Relaxed structures from a DFT study of the aqueous equilibrium C6H6O3 ⇌ C6H5O3⁻ + H⁺; ligand, in any protonation state: maltolate

They can include metastable forms and fragments. Learned potentials proposed many of the starting structures.

A dissolved species (6 C, 6 H and 3 O atoms, singlet), relaxed in B3LYP-D4 in a continuum of water:
15
pbc="F F F"
C -0.559 0.041 2.194
C -0.299 -0.07 0.735
O -1.184 -0.87 0.084
C -1.099 -1.083 -1.235
C -0.134 -0.52 -2.006
C 0.849 0.343 -1.404
O 1.783 0.916 -2.014
C 0.704 0.535 0.032
O 1.608 1.339 0.64
H -1.563 0.46 2.372
H 0.187 0.688 2.672
H -0.523 -0.955 2.664
H -1.884 -1.747 -1.597
H -0.104 -0.722 -3.078
H 2.219 1.646 -0.059

A dissolved species with 12 outer waters (6 C, 30 H and 15 O atoms, singlet), relaxed in B3LYP-D4 in a continuum of water:
51
pbc="F F F"
C -1.869 -2.767 3.071
C -2.261 -2.476 1.667
O -3.489 -2.94 1.336
C -4.006 -2.747 0.117
C -3.336 -2.075 -0.853
C -2.03 -1.539 -0.588
O -1.361 -0.873 -1.427
C -1.512 -1.79 0.743
O -0.296 -1.327 1.1
H -2.419 -2.108 3.765
H -0.795 -2.602 3.214
H -2.118 -3.808 3.325
H -5 -3.184 0.014
H -3.792 -1.932 -1.833
H 0.196 -0.85 0.37
O 1.423 0.942 -4.247
H 0.998 0.077 -4.034
H 2.382 0.758 -4.122
O -0.255 0.962 2.719
H -0.314 0.11 2.235
H 0.647 1.296 2.498
O 0.828 2.147 -1.861
H 1.029 1.798 -2.767
H -0.158 2.136 -1.766
O -0.787 0.343 5.357
H -0.143 -0.329 5.623
H -0.55 0.561 4.424
O -1.849 1.876 -1.416
H -1.938 2.085 -0.455
H -1.772 0.898 -1.449
O 2.232 1.744 1.834
H 2.246 2.531 1.228
H 3.046 1.787 2.357
O 2.155 3.695 -0.048
H 1.676 3.208 -0.764
H 1.598 4.461 0.156
O 4.051 0.147 -3.673
H 4.564 0.799 -3.172
H 3.732 -0.5 -2.999
O 2.838 -1.596 -1.922
H 2.433 -1.033 -1.21
H 3.26 -2.342 -1.471
O 1.5 0.046 -0.258
H 1.892 0.5 0.521
H 1.237 0.789 -0.861
O 0.45 -1.552 -3.418
H -0.218 -1.365 -2.723
H 1.277 -1.726 -2.918
O -2.085 2.439 1.284
H -1.411 1.948 1.818
H -1.926 3.375 1.478

A dissolved species with 12 outer waters (6 C, 30 H and 15 O atoms, singlet), relaxed in B3LYP-D4 in a continuum of water:
51
pbc="F F F"
C -2.545 -2.066 0.584
C -2.41 -1.135 -0.567
O -3.572 -0.911 -1.223
C -3.636 -0.088 -2.275
C -2.545 0.573 -2.738
C -1.273 0.406 -2.094
O -0.224 1.015 -2.456
C -1.256 -0.509 -0.971
O -0.118 -0.743 -0.286
H -3.094 -2.969 0.277
H -3.115 -1.584 1.396
H -1.561 -2.349 0.971
H -4.641 -0.022 -2.691
H -2.636 1.241 -3.595
H 0.707 -0.328 -0.671
O 1.954 2.062 1.197
H 2.588 2.457 1.813
H 1.368 1.469 1.734
O -2.249 -2.705 4.183
H -2.213 -1.728 4.02
H -3.065 -3 3.751
O -0.054 -3.835 3.002
H -0.87 -3.439 3.401
H -0.288 -4.004 2.077
O 3.305 -2.074 0.685
H 3.047 -1.294 0.134
H 4.265 -2.001 0.794
O 2.513 0.957 -3.297
H 2.669 1.926 -3.203
H 1.542 0.874 -3.237
O 0.708 3.237 -0.991
H 1.131 2.895 -0.173
H 0.351 2.439 -1.434
O 1.865 -1.835 3.048
H 2.408 -1.947 2.232
H 1.217 -2.579 3.031
O 2.797 3.654 -2.707
H 2.032 3.61 -2.076
H 2.544 4.313 -3.371
O 2.359 0.084 -0.698
H 2.379 0.864 -0.098
H 2.569 0.413 -1.605
O -2.023 -0.01 3.779
H -2.742 0.327 3.223
H -1.202 0.11 3.235
O -0.331 2.954 -4.431
H -0.319 2.25 -3.74
H 0.519 3.406 -4.322
O 0.271 0.222 2.312
H 0.867 -0.504 2.645
H 0.01 -0.097 1.422

A dissolved species with 12 outer waters (6 C, 30 H and 15 O atoms, singlet), relaxed in B3LYP-D4 in a continuum of water:
51
pbc="F F F"
C -2.737 -0.73 2.506
C -2.446 -1.329 1.178
O -3.372 -2.226 0.768
C -3.262 -2.857 -0.409
C -2.232 -2.62 -1.26
C -1.222 -1.652 -0.924
O -0.271 -1.356 -1.699
C -1.374 -1.025 0.376
O -0.501 -0.07 0.778
H -3.487 0.074 2.405
H -1.827 -0.299 2.941
H -3.148 -1.493 3.183
H -4.083 -3.555 -0.582
H -2.183 -3.146 -2.214
H 0.457 -0.348 0.653
O 2.073 -0.714 0.763
H 2.267 -1.376 0.062
H 2.461 0.137 0.437
O 1.022 1.05 -2.136
H 0.515 0.247 -1.87
H 1.8 0.693 -2.628
O 2.76 1.786 -0.103
H 2.021 1.7 -0.747
H 2.419 2.241 0.71
O 1.961 2.772 2.296
H 1.093 3.243 2.278
H 1.787 1.914 2.745
O 3.282 -0.192 -3.171
H 3.058 -0.998 -2.657
H 3.966 0.267 -2.631
O -0.611 3.205 -2.275
H -0.072 4.01 -2.235
H 0.04 2.462 -2.334
O 2.295 -2.266 -1.528
H 1.332 -2.1 -1.66
H 2.416 -3.223 -1.614
O -0.441 4.114 2.083
H -0.899 3.531 1.42
H -0.999 4.088 2.874
O -6.042 -4.883 -0.852
H -6.674 -4.161 -0.992
H -6.228 -5.186 0.051
O -1.552 2.475 0.237
H -1.238 2.767 -0.651
H -1.12 1.608 0.388
O 5.023 1.268 -1.537
H 5.622 0.716 -1.013
H 4.294 1.515 -0.919
O 1.609 0.188 3.387
H 1.78 -0.295 2.551
H 0.67 0.03 3.57

A dissolved species (6 C, 5 H and 3 O atoms, charge -1, singlet), relaxed in B3LYP-D4 in a continuum of water:
14
pbc="F F F"
C 0.172 1.301 -1.796
C 0.037 0.426 -0.596
O -1.235 -0.025 -0.385
C -1.523 -0.817 0.648
C -0.571 -1.213 1.536
C 0.797 -0.789 1.394
O 1.706 -1.14 2.199
C 1.097 0.09 0.244
O 2.305 0.523 0.042
H 0.543 2.303 -1.52
H -0.797 1.414 -2.302
H 0.897 0.882 -2.515
H -2.577 -1.093 0.685
H -0.851 -1.862 2.368

A dissolved species (6 C, 5 H and 3 O atoms, charge -1, singlet), relaxed in B3LYP-D4 in a continuum of water:
14
pbc="F F F"
C -1.887 -0.301 -1.146
C -0.63 -0.092 -0.374
O 0.361 -0.955 -0.761
C 1.565 -0.932 -0.194
C 1.873 -0.053 0.797
C 0.899 0.894 1.27
O 1.152 1.726 2.186
C -0.438 0.854 0.631
O -1.36 1.682 1.02
H -1.72 -0.149 -2.227
H -2.66 0.401 -0.812
H -2.268 -1.329 -1.016
H 2.242 -1.679 -0.61
H 2.872 -0.065 1.236

A dissolved species with 12 outer waters (6 C, 29 H and 15 O atoms, charge -1, singlet), relaxed in B3LYP-D4 in a continuum of water:
50
pbc="F F F"
C 0.322 0.555 -4.147
C 0.894 -0.482 -3.244
O 1.754 -1.339 -3.853
C 2.353 -2.32 -3.176
C 2.14 -2.509 -1.847
C 1.256 -1.642 -1.124
O 1.044 -1.768 0.122
C 0.595 -0.591 -1.895
O -0.237 0.238 -1.303
H 0.492 1.562 -3.736
H -0.768 0.429 -4.249
H 0.781 0.491 -5.143
H 3.01 -2.922 -3.805
H 2.654 -3.319 -1.326
O 1.203 0.128 2.067
H 1.468 -0.427 2.838
H 1.126 -0.518 1.322
O 1.203 2.034 0.03
H 1.355 1.591 0.889
H 0.637 1.37 -0.464
O -2.749 2.537 1.817
H -3.329 2.096 1.159
H -2.096 3.02 1.254
O -2.217 -0.846 0.173
H -1.977 -0.586 1.091
H -1.461 -0.496 -0.373
O -3.995 1.118 -0.284
H -4.898 0.803 -0.439
H -3.435 0.306 -0.136
O -1.47 0.229 2.65
H -0.511 0.319 2.427
H -1.891 1.1 2.445
O -0.989 3.748 0.03
H -1.396 3.3 -0.75
H -0.145 3.251 0.139
O 1.633 -1.749 4.072
H 1.739 -2.449 3.386
H 0.682 -1.769 4.325
O -2.023 2.16 -2.027
H -1.353 1.441 -1.891
H -2.815 1.84 -1.547
O 3.452 1.529 -1.519
H 2.682 1.751 -0.942
H 4.107 2.217 -1.327
O 2.042 -3.496 1.927
H 1.493 -4.294 1.912
H 1.694 -2.928 1.188
O -1.092 -1.523 4.726
H -1.613 -2.317 4.533
H -1.348 -0.875 4.026

A dissolved species with 12 outer waters (6 C, 29 H and 15 O atoms, charge -1, singlet), relaxed in B3LYP-D4 in a continuum of water:
50
pbc="F F F"
C -0.743 0.319 -3.166
C 0.375 -0.192 -2.324
O 1.34 -0.841 -3.024
C 2.409 -1.36 -2.421
C 2.586 -1.267 -1.076
C 1.615 -0.599 -0.259
O 1.745 -0.498 1.002
C 0.454 -0.036 -0.947
O -0.481 0.591 -0.27
H -0.823 1.416 -3.085
H -1.706 -0.098 -2.832
H -0.583 0.051 -4.218
H 3.09 -1.849 -3.118
H 3.472 -1.704 -0.615
O -2.74 1.965 -0.884
H -3.319 1.632 -0.162
H -1.908 1.432 -0.783
O -1.815 4.398 -0.104
H -2.21 3.552 -0.447
H -1.545 4.89 -0.895
O -4.109 0.89 1.318
H -4.714 0.167 1.094
H -3.273 0.445 1.612
O 2.777 2.093 1.333
H 1.904 2.547 1.297
H 2.519 1.146 1.346
O -1.308 -2.599 3.116
H -2.006 -3.179 2.777
H -1.48 -1.716 2.695
O 0.032 -3.707 -0.629
H -0.204 -2.852 -1.021
H 0.427 -3.478 0.252
O 0.129 2.819 1.103
H -0.46 3.501 0.705
H -0.064 1.99 0.582
O 3.349 2.329 -1.393
H 3.172 2.24 -0.426
H 2.775 1.664 -1.8
O -0.634 1.906 3.544
H -0.361 2.35 2.699
H -1.333 2.469 3.911
O -1.677 -0.155 2.005
H -1.338 0.52 2.639
H -1.171 0.027 1.163
O 1.091 -3.084 1.831
H 0.254 -2.961 2.339
H 1.404 -2.17 1.655
O 2.004 -4.818 -2.213
H 1.781 -5.758 -2.266
H 1.299 -4.427 -1.642

A dissolved species with 12 outer waters (6 C, 29 H and 15 O atoms, charge -1, singlet), relaxed in B3LYP-D4 in a continuum of water:
50
pbc="F F F"
C -1.76 -2.339 -2.824
C -0.28 -2.223 -2.703
O 0.391 -3.044 -3.553
C 1.724 -3.08 -3.58
C 2.476 -2.32 -2.742
C 1.85 -1.443 -1.793
O 2.528 -0.77 -0.957
C 0.387 -1.371 -1.833
O -0.262 -0.545 -1.038
H -2.165 -1.591 -3.528
H -2.239 -2.169 -1.85
H -2.033 -3.337 -3.194
H 2.11 -3.779 -4.323
H 3.564 -2.387 -2.778
O 3.213 1.864 -0.418
H 3.104 1.853 0.562
H 3.081 0.926 -0.677
O 3.406 -3.203 2.611
H 3.811 -2.943 3.451
H 2.912 -2.4 2.312
O -2 0.833 2.574
H -2.715 0.939 1.897
H -1.332 1.528 2.356
O -3.93 1.082 0.642
H -3.448 0.928 -0.217
H -4.58 0.366 0.699
O -0.66 -1.361 1.491
H -0.566 -1.084 0.54
H -1.145 -0.617 1.917
O 0.445 2.001 -0.706
H 1.427 2.075 -0.707
H 0.255 1.025 -0.829
O 2.038 -0.995 1.722
H 2.207 -0.908 0.751
H 1.058 -1.142 1.768
O -0.03 2.621 1.873
H -0.233 3.565 1.948
H 0.086 2.444 0.899
O -1.356 3.19 -2.336
H -1.738 3.941 -1.858
H -0.617 2.867 -1.76
O -2.574 0.724 -1.664
H -1.747 0.203 -1.476
H -2.249 1.607 -1.944
O 2.59 1.652 2.323
H 1.705 2.074 2.281
H 2.396 0.691 2.208
O -2.967 1.105 5.129
H -3.506 1.909 5.138
H -2.633 1.038 4.2
